Relaxed structures: Rb4CdP2

In Rb4CdP2, a fraction x of the Rb atoms was replaced by K. Every composition used one cell of 7 atoms with 4 of these sites, and the atoms and the lattice relaxed.

Rb4CdP2 (R-3m), relaxed in PBEsol (VASP):
{"group": "R-3m", "cell": {"a": 5.879, "c": 27.474}, "sites": [["Cd", "3a", 0, 0, 0], ["P", "6c", 0, 0, 0.0871], ["Rb", "6c", 0, 0, 0.2083], ["Rb", "6c", 0, 0, 0.3893]]}

Rb4CdP2 (R-3m), relaxed in PBEsol+D3(BJ) (GPAW):
{"group": "R-3m", "cell": {"a": 5.748, "c": 26.968}, "sites": [["Cd", "3a", 0, 0, 0], ["P", "6c", 0, 0, 0.0879], ["Rb", "6c", 0, 0, 0.2087], ["Rb", "6c", 0, 0, 0.3888]]}

Rb4CdP2 (R-3m), relaxed in SCAN+rVV10 (VASP):
{"group": "R-3m", "cell": {"a": 5.904, "c": 27.469}, "sites": [["Cd", "3a", 0, 0, 0], ["P", "6c", 0, 0, 0.087], ["Rb", "6c", 0, 0, 0.2084], ["Rb", "6c", 0, 0, 0.3888]]}

Rb4CdP2 (R-3m), relaxed in N12-SX (VASP):
{"group": "R-3m", "cell": {"a": 5.918, "c": 27.673}, "sites": [["Cd", "3a", 0, 0, 0], ["P", "6c", 0, 0, 0.0866], ["Rb", "6c", 0, 0, 0.2083], ["Rb", "6c", 0, 0, 0.391]]}

KRb3CdP2 (R3m), relaxed in r2SCAN (VASP):
{"group": "R3m", "cell": {"a": 5.922, "c": 27.324}, "sites": [["Cd", "3a", 0, 0, 0.9995], ["K", "3a", 0, 0, 0.7922], ["P", "3a", 0, 0, 0.0874], ["P", "3a", 0, 0, 0.9117], ["Rb", "3a", 0, 0, 0.2086], ["Rb", "3a", 0, 0, 0.3909], ["Rb", "3a", 0, 0, 0.6096]]}

KRb3CdP2 (R3m), relaxed in PBEsol (VASP):
{"group": "R3m", "cell": {"a": 5.848, "c": 27.075}, "sites": [["Cd", "3a", 0, 0, 0.9995], ["K", "3a", 0, 0, 0.792], ["P", "3a", 0, 0, 0.0879], ["P", "3a", 0, 0, 0.9112], ["Rb", "3a", 0, 0, 0.2086], ["Rb", "3a", 0, 0, 0.3911], ["Rb", "3a", 0, 0, 0.6097]]}

KRb3CdP2 (R3m), relaxed in SCAN+rVV10 (VASP):
{"group": "R3m", "cell": {"a": 5.864, "c": 27.157}, "sites": [["Cd", "3a", 0, 0, 0.0003], ["K", "3a", 0, 0, 0.208], ["P", "3a", 0, 0, 0.0883], ["P", "3a", 0, 0, 0.9124], ["Rb", "3a", 0, 0, 0.3893], ["Rb", "3a", 0, 0, 0.6104], ["Rb", "3a", 0, 0, 0.7914]]}

K2Rb2CdP2 (R3m), relaxed in PBEsol (VASP):
{"group": "R3m", "cell": {"a": 5.76, "c": 27.198}, "sites": [["Cd", "3a", 0, 0, 0.9995], ["K", "3a", 0, 0, 0.2077], ["K", "3a", 0, 0, 0.3923], ["P", "3a", 0, 0, 0.0873], ["P", "3a", 0, 0, 0.9114], ["Rb", "3a", 0, 0, 0.6106], ["Rb", "3a", 0, 0, 0.7914]]}

K2Rb2CdP2 (R3m), relaxed in PBEsol+D3(BJ) (GPAW):
{"group": "R3m", "cell": {"a": 5.631, "c": 26.708}, "sites": [["Cd", "3a", 0, 0, 0.0006], ["K", "3a", 0, 0, 0.6079], ["K", "3a", 0, 0, 0.792], ["P", "3a", 0, 0, 0.0895], ["P", "3a", 0, 0, 0.912], ["Rb", "3a", 0, 0, 0.2092], ["Rb", "3a", 0, 0, 0.3889]]}

K2Rb2CdP2 (R3m), relaxed in SCAN+rVV10 (VASP):
{"group": "R3m", "cell": {"a": 5.772, "c": 27.262}, "sites": [["Cd", "3a", 0, 0, 0.0004], ["K", "3a", 0, 0, 0.6086], ["K", "3a", 0, 0, 0.7926], ["P", "3a", 0, 0, 0.0883], ["P", "3a", 0, 0, 0.9131], ["Rb", "3a", 0, 0, 0.2087], ["Rb", "3a", 0, 0, 0.3884]]}

K2Rb2CdP2 (R3m), relaxed in N12-SX (VASP):
{"group": "R3m", "cell": {"a": 5.784, "c": 27.361}, "sites": [["Cd", "3a", 0, 0, 0.0006], ["K", "3a", 0, 0, 0.6056], ["K", "3a", 0, 0, 0.7925], ["P", "3a", 0, 0, 0.0884], ["P", "3a", 0, 0, 0.9133], ["Rb", "3a", 0, 0, 0.2087], ["Rb", "3a", 0, 0, 0.391]]}

K3RbCdP2 (R3m), relaxed in PBEsol (VASP):
{"group": "R3m", "cell": {"a": 5.669, "c": 27.322}, "sites": [["Cd", "3a", 0, 0, 0.9998], ["K", "3a", 0, 0, 0.3916], ["K", "3a", 0, 0, 0.6092], ["K", "3a", 0, 0, 0.792], ["P", "3a", 0, 0, 0.0873], ["P", "3a", 0, 0, 0.9124], ["Rb", "3a", 0, 0, 0.2077]]}

K3RbCdP2 (R3m), relaxed in SCAN+rVV10 (VASP):
{"group": "R3m", "cell": {"a": 5.678, "c": 27.389}, "sites": [["Cd", "3a", 0, 0, 0.0001], ["K", "3a", 0, 0, 0.208], ["K", "3a", 0, 0, 0.3899], ["K", "3a", 0, 0, 0.6097], ["P", "3a", 0, 0, 0.0871], ["P", "3a", 0, 0, 0.913], ["Rb", "3a", 0, 0, 0.7921]]}

K4CdP2 (R-3m), relaxed in r2SCAN (VASP):
{"group": "R-3m", "cell": {"a": 5.682, "c": 27.104}, "sites": [["Cd", "3a", 0, 0, 0], ["K", "6c", 0, 0, 0.2077], ["K", "6c", 0, 0, 0.3928], ["P", "6c", 0, 0, 0.0885]]}

K4CdP2 (R-3m), relaxed in PBEsol+D3(BJ) (GPAW):
{"group": "R-3m", "cell": {"a": 5.501, "c": 26.404}, "sites": [["Cd", "3a", 0, 0, 0], ["K", "6c", 0, 0, 0.2082], ["K", "6c", 0, 0, 0.3925], ["P", "6c", 0, 0, 0.0897]]}

K4CdP2 (R-3m), relaxed in SCAN+rVV10 (VASP):
{"group": "R-3m", "cell": {"a": 5.634, "c": 26.893}, "sites": [["Cd", "3a", 0, 0, 0], ["K", "6c", 0, 0, 0.208], ["K", "6c", 0, 0, 0.3921], ["P", "6c", 0, 0, 0.0888]]}

K4CdP2 (R-3m), relaxed in N12-SX (VASP):
{"group": "R-3m", "cell": {"a": 5.634, "c": 27.013}, "sites": [["Cd", "3a", 0, 0, 0], ["K", "6c", 0, 0, 0.2078], ["K", "6c", 0, 0, 0.3948], ["P", "6c", 0, 0, 0.0886]]}
